Relaxed structures: TiAl(101) on TiO2-ended BaTiO3(001) (cubic perovskite structure)

The metal film is strained to fit the substrate, and the learned potential PET-MAD placed it. DFT then relaxed the substrate's upper half and the film's two nearest planes, with the rest of the film rigid.

The substrate's slab alone (15 Ba, 45 O and 15 Ti atoms), relaxed in r2SCAN+rVV10:
75
Lattice="3.9824 3.9824 0 -7.9648 11.9472 0 0 0 30.3556" pbc="T T F"
Ba 0.006 0.007 5.522
O 1.987 1.987 5.5
Ba 0.006 3.989 5.522
O -1.995 5.97 5.5
O 1.987 5.97 5.5
Ba -3.976 7.972 5.522
Ba 0.006 7.972 5.522
O -5.978 9.952 5.5
O -1.995 9.952 5.5
Ba -3.976 11.954 5.522
O -0.008 1.987 7.413
Ti 2.004 2.006 7.386
O -1.995 3.974 7.413
O 1.987 3.974 7.413
Ti -1.978 5.988 7.386
O -0.008 5.969 7.413
Ti 2.004 5.988 7.386
O -1.995 7.957 7.413
Ti -5.96 9.97 7.386
O -3.99 9.952 7.413
Ti -1.978 9.97 7.386
O -0.008 9.952 7.413
O -5.978 11.939 7.413
O -1.995 11.939 7.413
O -3.99 13.934 7.413
Ba 0 0 9.457
O 1.991 1.991 9.457
Ba 0 3.982 9.457
O -1.991 5.974 9.457
O 1.991 5.974 9.457
Ba -3.982 7.965 9.457
Ba 0 7.965 9.457
O -5.974 9.956 9.457
O -1.991 9.956 9.457
Ba -3.982 11.947 9.457
O 0.051 1.963 11.437
Ti 1.921 2.057 11.411
O -1.969 3.928 11.435
O 2.017 3.932 11.432
O -3.935 5.944 11.432
O 0.045 5.941 11.435
Ti -2.063 6.036 11.41
Ti 1.918 6.034 11.412
O -1.966 7.912 11.44
O -3.928 9.931 11.435
Ti -6.038 10.028 11.411
Ti -2.055 10.028 11.411
O -5.944 11.901 11.433
O -1.961 11.899 11.437
O -3.927 13.914 11.438
O -1.98 5.935 13.447
O 2.005 5.938 13.442
O -5.935 9.944 13.444
O -1.961 9.94 13.447
O -5.949 13.918 13.443
Ba -0.028 3.983 13.522
Ba 3.966 3.994 13.522
Ba -3.985 7.99 13.522
Ba -0.024 7.97 13.521
Ba -3.987 11.975 13.521
Ti 1.91 2.058 15.317
Ti -2.076 6.035 15.318
Ti 1.896 6.025 15.32
Ti -6.027 10.047 15.317
Ti -2.043 10.057 15.317
O 0.106 1.929 15.442
O -1.944 3.855 15.448
O 2.052 3.885 15.446
O -3.905 5.899 15.441
O 0.08 5.894 15.438
O -1.944 7.835 15.443
O -5.894 11.872 15.44
O -1.916 11.868 15.436
O -3.854 13.896 15.445
O -3.862 9.908 15.452

The substrate's slab alone (15 Ba, 45 O and 15 Ti atoms), relaxed in r2SCAN+rVV10:
75
Lattice="3.9824 3.9824 0 -7.9648 11.9472 0 0 0 30.3556" pbc="T T F"
Ba 0.006 0.007 5.522
O 1.987 1.987 5.5
Ba 0.006 3.989 5.522
O -1.995 5.97 5.5
O 1.987 5.97 5.5
Ba -3.976 7.972 5.522
Ba 0.006 7.972 5.522
O -5.978 9.952 5.5
O -1.995 9.952 5.5
Ba -3.976 11.954 5.522
O -0.008 1.987 7.413
Ti 2.004 2.006 7.386
O -1.995 3.974 7.413
O 1.987 3.974 7.413
Ti -1.978 5.988 7.386
O -0.008 5.969 7.413
Ti 2.004 5.988 7.386
O -1.995 7.957 7.413
Ti -5.96 9.97 7.386
O -3.99 9.952 7.413
Ti -1.978 9.97 7.386
O -0.008 9.952 7.413
O -5.978 11.939 7.413
O -1.995 11.939 7.413
O -3.99 13.934 7.413
Ba 0 0 9.457
O 1.991 1.991 9.457
Ba 0 3.982 9.457
O -1.991 5.974 9.457
O 1.991 5.974 9.457
Ba -3.982 7.965 9.457
Ba 0 7.965 9.457
O -5.974 9.956 9.457
O -1.991 9.956 9.457
Ba -3.982 11.947 9.457
O -0.005 1.992 11.428
O -1.993 3.987 11.428
O 1.989 3.987 11.428
Ti -1.984 5.966 11.405
O -0.005 5.975 11.428
Ti 1.998 5.966 11.405
O -1.993 7.97 11.428
Ti -5.966 9.948 11.405
Ti -1.984 9.948 11.405
O -3.988 9.957 11.428
O -0.005 9.957 11.428
O -5.976 11.952 11.428
O -1.993 11.952 11.428
Ti -5.966 13.931 11.405
O -3.988 13.94 11.428
O 1.979 2.003 13.434
O -2.004 5.985 13.434
O 1.979 5.985 13.434
O -5.986 9.967 13.434
O -2.004 9.968 13.434
Ba 0.011 3.971 13.506
Ba -3.972 7.953 13.506
Ba 0.011 7.953 13.506
Ba -7.954 11.936 13.506
Ba -3.972 11.936 13.505
Ti -1.914 5.895 15.31
Ti 2.068 5.895 15.31
Ti -5.896 9.878 15.31
Ti -1.914 9.878 15.31
Ti -5.896 13.86 15.31
O -0.1 2.05 15.435
O -2.051 4.081 15.435
O 1.931 4.081 15.435
O -0.1 6.033 15.435
O -2.052 8.064 15.435
O -4.082 10.015 15.435
O -0.1 10.015 15.435
O -6.034 12.046 15.435
O -2.051 12.046 15.435
O -4.082 13.998 15.435

The strained film alone (24 Al and 24 Ti atoms), relaxed in r2SCAN+rVV10:
48
Lattice="3.9824 3.9824 0 -7.9648 11.9472 0 0 0 30.3556" pbc="T T F"
Al 0.377 3.552 17.642
Al -2.278 4.216 17.642
Al -0.95 8.862 17.642
Al -3.605 9.526 17.642
Al -6.26 10.19 17.642
Al -4.933 14.836 17.642
Ti 2.354 5.536 17.785
Ti -0.301 6.2 17.785
Ti -2.956 6.863 17.785
Ti -1.628 11.51 17.785
Ti -4.283 12.173 17.785
Ti -6.938 12.837 17.785
Al 3.493 4.375 20.043
Al 0.838 5.038 20.043
Al -1.817 5.702 20.043
Al -0.489 10.348 20.043
Al -3.144 11.012 20.043
Al -5.799 11.676 20.043
Ti 1.507 2.386 20.063
Ti -1.148 3.05 20.063
Ti 0.18 7.696 20.063
Ti -2.475 8.36 20.063
Ti -5.13 9.023 20.063
Ti -3.803 13.669 20.063
Al -0.012 1.918 22.377
Ti 1.98 3.909 22.377
Ti -0.675 4.573 22.377
Ti -3.33 5.236 22.377
Al 1.316 6.564 22.377
Al -1.339 7.227 22.377
Al -3.994 7.891 22.377
Ti -2.003 9.882 22.377
Ti -4.658 10.546 22.377
Ti -7.313 11.21 22.377
Al -2.666 12.537 22.377
Al -5.321 13.201 22.377
Al 0.418 3.421 24.685
Al -2.237 4.085 24.685
Ti 2.409 5.412 24.685
Ti -0.246 6.076 24.685
Ti -2.901 6.74 24.685
Al -0.909 8.731 24.685
Al -3.564 9.395 24.685
Al -6.219 10.059 24.685
Ti -1.573 11.386 24.685
Ti -4.228 12.05 24.685
Ti -6.883 12.713 24.685
Al -4.892 14.705 24.685
